Relaxed surfaces of BeSiAs2 (I-42d)

Miller indices refer to the conventional cell with roughly a = 5.3 Å, c = 10.5 Å. A slab's termination, or an adsorbate's site, needn't be the most stable one. Unless it was free, the lattice is the bulk crystal's, which may come from another functional.

A (110) slab (12 As, 6 Be and 6 Si atoms), relaxed in r2SCAN+rVV10:
24
Lattice="6.5073 0 0 -2.1566 6.1396 0 0 0 23.4166" pbc="T T F"
As 3.248 2.391 6.733
As -1.125 5.374 6.857
Si 3.053 0.266 7.424
Be 5.183 3.192 7.433
As 0.114 2.309 8.843
Be 2.268 2.961 8.781
As 2.211 5.222 8.923
Si -2.109 6.093 8.866
As 3.292 2.205 10.664
Si -1.005 3.026 10.802
As -0.994 5.386 10.837
Be 1.139 6.087 10.769
Si 2.248 3.026 12.615
As 2.26 5.386 12.579
Be -2.115 6.087 12.648
As 0.039 2.205 12.753
As -1.043 5.222 14.494
As 3.367 2.309 14.573
Be -0.986 2.961 14.636
Si 1.145 6.093 14.551
Si 6.307 0.266 15.992
Be 1.929 3.192 15.984
As 2.128 5.374 16.559
As -0.006 2.391 16.684

A (102) slab (24 As, 12 Be and 12 Si atoms), relaxed in r2SCAN+rVV10:
48
Lattice="5.3209 0 0 0 15.0334 0 0 0 23.4063" pbc="T T F"
As 1.247 11.216 6.741
As 1.278 3.782 6.831
As 1.326 7.512 6.78
As 1.252 15.009 6.798
Be 2.387 5.686 7.397
Be 2.363 9.374 7.376
Si 2.341 13.034 7.431
Si 2.385 1.863 7.49
Si 0.146 7.522 8.75
As 4.092 9.462 8.775
Be 0.127 11.267 8.803
Be 0.066 15.016 8.848
Si 0.064 3.799 8.871
As 3.987 5.671 8.892
As 4.166 13.135 8.886
As 4.111 1.807 8.998
As 1.406 0.042 10.673
Si 2.756 9.368 10.74
As 1.319 11.254 10.738
Be 2.708 1.877 10.812
As 1.487 3.762 10.761
Be 2.741 5.647 10.784
As 1.382 7.451 10.794
Si 2.741 13.134 10.79
Si 0.08 0.008 12.616
As 4.042 5.691 12.612
Be 0.08 7.495 12.622
As 4.148 9.38 12.645
Be 0.047 11.265 12.595
As 3.979 1.888 12.668
Si 0.096 3.774 12.667
As 4.066 13.1 12.734
As 1.45 11.335 14.408
As 1.506 0.007 14.52
As 1.327 7.471 14.515
Si 2.725 9.343 14.535
Be 2.787 1.875 14.603
As 1.432 3.68 14.631
Be 2.726 13.159 14.558
Si 2.806 5.62 14.656
Si 5.045 11.279 15.916
Si 5.002 0.108 15.976
Be 5.024 3.767 16.031
Be 5.048 7.456 16.01
As 3.986 5.63 16.627
As 3.938 9.36 16.575
As 3.912 13.167 16.608
As 3.907 1.926 16.665

A (101) slab (24 As, 12 Be and 12 Si atoms), relaxed in r2SCAN+rVV10 with the first 18 atoms held:
48
Lattice="6.5073 0 0 -2.1566 9.7117 0 0 0 28.1512" pbc="T T F"
As 3.211 2.833 11.697
As -1.121 7.689 11.697
Be 1.078 2.432 12.292
Be 3.254 7.288 12.292
As 0.033 4.358 12.804
As 2.208 9.214 12.804
Si 4.332 3.89 13.481
Si 0 8.746 13.481
As 1.111 1.061 14.076
As 3.287 5.917 14.076
Si 5.41 0.491 14.67
Si 1.078 5.347 14.67
As 4.289 2.451 15.347
As -0.042 7.307 15.347
Be 2.157 1.949 15.859
Be 4.332 6.805 15.859
As 1.036 3.808 16.454
As 3.211 8.663 16.454
As 1.355 6.041 7.054
As 4.51 8.244 7.888
As 1.92 3.63 8.019
Be -0.675 6.414 7.969
Be 3.888 1.985 8.1
Si 2.338 7.584 8.647
Si -0.425 2.767 8.663
As 3.363 0.021 9.163
As 5.332 4.867 9.413
Si -1.05 9.198 9.823
Si 3.088 4.432 9.986
As 0.009 1.444 10.583
As 2.08 6.402 10.669
Be 4.363 0.925 11.057
Be -0.042 5.839 11.131
Be 5.407 3.42 17.033
Be 1.069 8.208 17.08
As 2.26 0.475 17.517
As 4.319 5.345 17.509
Si -2.071 9.674 18.233
Si 2.166 4.832 18.267
As 5.53 1.989 18.772
As 0.954 6.802 19.001
Si 3.439 1.07 19.499
Si -1.382 6.278 19.497
Be 2.035 8.528 19.954
As 2.444 3.323 20.161
As 4.254 8.395 20.196
Be -0.125 3.317 20.322
As 4.674 4.575 21.159

A (116) slab (28 As, 14 Be and 14 Si atoms), relaxed in r2SCAN+rVV10 with the first 24 atoms held:
56
Lattice="7.5248 0 0 0 12.4736 0 0 0 23.9169" pbc="T T F"
Si 1.881 1.688 10.143
Be 5.644 1.688 10.143
Si 0 7.924 10.143
Be 3.762 7.924 10.143
As 1.816 4.014 10.515
As 0.065 10.251 10.515
As 5.709 3.896 10.571
As 3.697 10.133 10.571
Be 0 4.52 11.744
Si 3.762 4.52 11.744
Be 1.881 10.757 11.744
Si 5.644 10.757 11.744
As 5.578 0.609 12.117
As 3.828 6.846 12.117
As 1.947 0.491 12.173
As 7.46 6.728 12.173
Si 0 1.115 13.346
Be 3.762 1.115 13.346
Si 1.881 7.352 13.346
Be 5.644 7.352 13.346
As 0.065 3.442 13.718
As 1.816 9.678 13.718
As 3.697 3.323 13.774
As 5.709 9.56 13.774
As 3.72 4.712 7.084
As 5.686 10.949 7.084
As 7.51 4.733 7.161
As 1.896 10.97 7.161
Si 0.858 2.677 7.463
Be 3.11 2.693 7.486
Si 1.023 8.914 7.463
Be 6.296 8.93 7.486
Si 5.551 5.019 8.448
Be 1.939 5.058 8.421
Si 3.855 11.256 8.448
Be 7.467 11.295 8.421
As 3.837 1.143 8.929
As 5.569 7.38 8.929
As 7.45 1.086 8.951
As 1.956 7.323 8.951
Be 1.828 3.803 14.964
Si 5.707 3.895 15.035
Be 0.053 10.04 14.964
Si 3.699 10.132 15.035
As 3.794 0.077 15.426
As 1.983 6.007 15.364
As 5.612 6.313 15.426
As 7.423 12.243 15.364
Si 1.736 0.906 16.18
Be 5.722 0.897 16.173
Si 0.145 7.143 16.18
Be 3.684 7.133 16.173
As 6.202 2.82 17.108
As 1.211 2.913 17.088
As 0.67 9.15 17.088
As 3.204 9.057 17.108

A (101) slab (24 As, 12 Be and 12 Si atoms), relaxed in r2SCAN+rVV10 with the first 22 atoms held:
48
Lattice="6.5073 0 0 -2.1566 9.7117 0 0 0 28.7458" pbc="T T F"
As 3.211 2.833 11.697
As -1.121 7.689 11.697
Be 1.078 2.432 12.292
Be 3.254 7.288 12.292
As 0.033 4.358 12.804
As 2.208 9.214 12.804
Si 4.332 3.89 13.481
Si 0 8.746 13.481
As 1.111 1.061 14.076
As 3.287 5.917 14.076
Si 5.41 0.491 14.67
Si 1.078 5.347 14.67
As 4.289 2.451 15.347
As -0.042 7.307 15.347
Be 2.157 1.949 15.859
Be 4.332 6.805 15.859
As 1.036 3.808 16.454
As 3.211 8.663 16.454
Be 5.41 3.407 17.049
Be 1.078 8.263 17.049
As 2.19 0.477 17.561
As 4.365 5.333 17.561
As 1.293 6.227 7.1
As 2.047 3.939 7.88
As 4.447 8.293 7.922
Be -0.718 6.529 7.967
Si 2.277 7.689 8.729
As 3.358 0.083 9.096
Si 0.232 3.167 9.121
As 5.324 4.932 9.36
Si -0.939 9.154 9.799
Si 3.13 4.434 9.991
As -0.005 1.38 10.547
As 2.116 6.392 10.681
Be 4.288 0.916 11.002
Be 0.012 5.86 11.155
Si 2.167 4.834 18.269
Si -2.135 9.697 18.262
As 5.421 1.999 18.807
As 1.033 6.881 18.89
Si 3.361 1.029 19.514
Si -1.221 6.362 19.509
Be 2.086 8.511 19.973
As 2.147 3.148 20.122
As 4.3 8.431 20.233
Be -0.091 3.28 20.303
Be 3.774 4.18 21.01
As -0.892 5.024 21.443
